Relaxed point defects in Mg2Si3O8 (C2/m)

Each is one defect in a periodic cell, named by the atoms that it adds and removes. Nearby atoms may have rearranged, and its site needn't be the most stable one. Unless it was free, the lattice is the bulk crystal's, which may come from another functional.

F in place of one O atom (FMg16O63Si24, charge -1), loosely relaxed in r2SCAN:
104
Lattice="3.1251 5.433 -8.6127 -3.1251 5.433 8.6127 8.4655 5.433 4.3038" pbc="T T T"
O 3.518 6.594 -6.894
O 6.062 6.964 -5.975
O 2.729 5.427 -4.709
O 7.71 8.162 -4.707
O 2.705 8.11 -4.529
Si 1.549 4.01 -4.267
O 5.43 8.173 -3.873
O 10.416 10.821 -3.91
Mg 3.81 5.443 -2.832
O 2.041 4.214 -2.621
O 2.025 6.654 -2.55
O 7.027 6.956 -2.596
O 7.015 9.395 -2.595
Si 5.813 8.173 -2.136
Si 10.79 10.836 -2.13
Si 0.915 5.454 -1.837
O 4.618 6.947 -1.678
O 4.585 9.38 -1.695
O 9.595 9.624 -1.702
O 9.581 12.069 -1.693
Mg 2.801 8.186 -1.474
Mg 2.697 2.787 -1.403
Mg 7.778 10.883 -1.415
O 6.182 8.183 -0.389
O 1.117 10.84 -0.406
O 1.543 4.842 -0.299
O 6.118 10.9 -0.26
O 1.132 2.52 -0.215
O 6.204 5.45 -0.229
O 1.249 8.259 -0.22
Si 0.144 6.904 -0.053
Si 0.095 3.892 0.048
Si 4.995 4.204 0.008
Si 5.065 6.744 0.023
Si 0.021 9.423 -0.016
Si 4.999 9.623 0.009
Si 4.954 12.157 0.006
Si 9.993 12.263 0.04
O 3.803 10.867 0.22
O 3.923 5.508 0.303
O 8.884 8.137 0.26
O 3.894 8.179 0.421
O 8.931 10.845 0.393
Mg 7.221 13.755 1.332
Mg 2.288 5.4 1.475
Mg 7.307 8.204 1.516
Mg 2.219 10.874 1.472
O 0.511 6.599 1.641
O 5.434 3.947 1.708
O 5.477 6.982 1.727
O 5.444 9.409 1.709
O 0.401 9.616 1.7
O 5.238 12.354 1.692
O 0.417 4.134 1.773
F 7.497 12.027 1.915
Si -0.76 5.396 2.119
Si 4.174 2.739 2.15
Si 4.242 8.178 2.169
O 3.016 3.961 2.641
O 8.005 6.62 2.59
O 3.031 6.952 2.623
O 3.015 9.391 2.62
O 8.097 9.68 2.668
Mg 6.204 5.451 2.833
Mg 1.196 8.138 2.824
Mg 6.208 10.896 2.838
Mg 1.164 2.66 2.872
O -0.401 5.433 3.889
O 4.599 8.181 3.918
O -0.41 8.147 4.036
O 4.602 5.459 4.066
O 4.595 10.897 4.058
Si -1.545 3.974 4.302
Si 3.45 4.186 4.329
Si 3.45 6.729 4.325
Si 8.416 6.799 4.315
Si -1.544 6.879 4.294
Si 3.451 9.617 4.32
Si 3.441 12.163 4.32
O 7.366 13.53 4.466
O 2.298 5.46 4.584
O 7.31 8.098 4.562
O 2.303 10.885 4.59
O 2.301 8.174 4.723
O 7.364 10.769 4.712
Mg 5.748 13.572 5.743
Mg 0.677 5.465 5.793
Mg 5.72 8.147 5.785
O -1.115 4.228 5.997
O -1.132 6.659 6.008
O 3.871 6.952 6.024
O 3.885 9.387 6.016
Si 2.657 8.177 6.474
O 1.428 6.975 6.923
O 1.473 9.419 6.928
O 6.467 9.636 6.924
O 6.506 12.076 6.881
Mg 4.677 10.88 7.14
O 3.007 8.173 8.22
O 5.761 8.155 8.874
O 0.689 8.237 9.009
O 5.769 10.866 9.003
Si 6.122 10.873 10.751
O 4.921 9.635 11.193

F in place of one O atom (FMg16O63Si24, atomic moments summing to 0.7 μB), loosely relaxed in r2SCAN:
104
Lattice="3.1251 5.433 -8.6127 -3.1251 5.433 8.6127 8.4655 5.433 4.3038" pbc="T T T"
O 3.556 6.68 -6.903
Si 2.358 5.463 -6.44
O 2.735 5.452 -4.699
O 7.728 8.152 -4.699
O 2.718 8.127 -4.512
Si 1.576 3.967 -4.335
O 5.431 8.157 -3.89
Mg 3.827 5.422 -2.836
Mg 8.815 8.156 -2.809
O 2.037 4.165 -2.639
O 1.927 6.63 -2.564
O 7.005 6.934 -2.597
O 7.013 9.37 -2.594
Si 0.831 5.33 -2.155
Si 5.792 8.153 -2.146
O 4.571 6.935 -1.697
O 4.581 9.37 -1.689
O 9.624 9.654 -1.715
O 9.595 12.09 -1.684
Mg 2.757 8.15 -1.454
Mg 7.781 10.867 -1.457
O 1.211 5.291 -0.444
O 6.161 8.149 -0.402
O 1.147 2.704 -0.261
O 6.164 5.436 -0.254
O 1.203 8.263 -0.17
O 6.161 10.871 -0.247
Si 0 1.464 0.004
Si 0.008 4 0.007
Si 5.001 4.171 0.002
Si 5.015 6.712 0.006
Si 0.011 9.502 0.027
Si 5.011 9.599 0.008
Si 5.009 12.14 0.014
Si 10.02 12.291 0.015
Si 0.039 7.022 0.15
O 8.887 8.127 0.228
O 3.866 5.445 0.264
O 3.856 10.868 0.262
O 3.871 8.148 0.411
O 8.931 10.785 0.372
Mg 7.229 13.682 1.397
Mg 2.256 5.409 1.468
Mg 7.273 8.148 1.458
Mg 2.254 10.878 1.487
O 5.448 3.947 1.701
O 0.451 4.202 1.722
O 0.446 6.639 1.749
O 5.45 6.935 1.704
O 5.445 9.37 1.704
O 0.455 9.698 1.731
O 5.412 12.373 1.714
F 7.831 11.949 2.056
Si 4.226 2.722 2.164
Si 4.236 8.149 2.159
O 3.03 3.942 2.623
O 8.03 6.653 2.597
O 3.023 6.93 2.615
O 3.025 9.369 2.618
O 8.028 9.652 2.593
O 3.009 12.374 2.625
Mg 6.214 5.45 2.847
Mg 1.196 2.715 2.865
Mg 1.224 8.173 2.855
Mg 6.203 10.854 2.855
O -0.416 5.411 3.911
O 4.601 8.151 3.908
O -0.405 8.128 4.021
O 4.61 5.438 4.065
O 4.6 10.873 4.058
Si -1.558 3.973 4.33
Si 3.459 4.165 4.32
Si 3.454 6.707 4.315
Si -1.551 6.856 4.296
Si 3.457 9.597 4.316
Si 3.452 12.142 4.317
O 2.306 5.436 4.574
O 7.317 8.149 4.556
O 2.304 10.866 4.571
O 7.318 13.689 4.633
O 7.33 5.47 4.717
O 2.305 8.153 4.721
O 7.282 10.756 4.749
Mg 0.692 5.435 5.785
Mg 5.713 8.149 5.772
O -1.134 4.214 6.025
O -1.124 6.65 5.998
O 3.884 6.934 6.015
O 3.888 9.369 6.012
Si -2.343 5.446 6.461
Si 2.672 8.151 6.467
Si 7.67 10.812 6.46
O 1.457 6.935 6.926
O 1.461 9.371 6.921
O 6.47 9.609 6.946
O 6.472 12.054 6.902
Mg 4.654 10.863 7.146
Mg -0.363 8.139 7.163
O -1.98 5.47 8.214
O 3.034 8.155 8.215
O 5.752 8.141 8.883
O 0.734 8.165 9.024
O 5.753 10.852 9.022
O 4.915 9.651 11.235
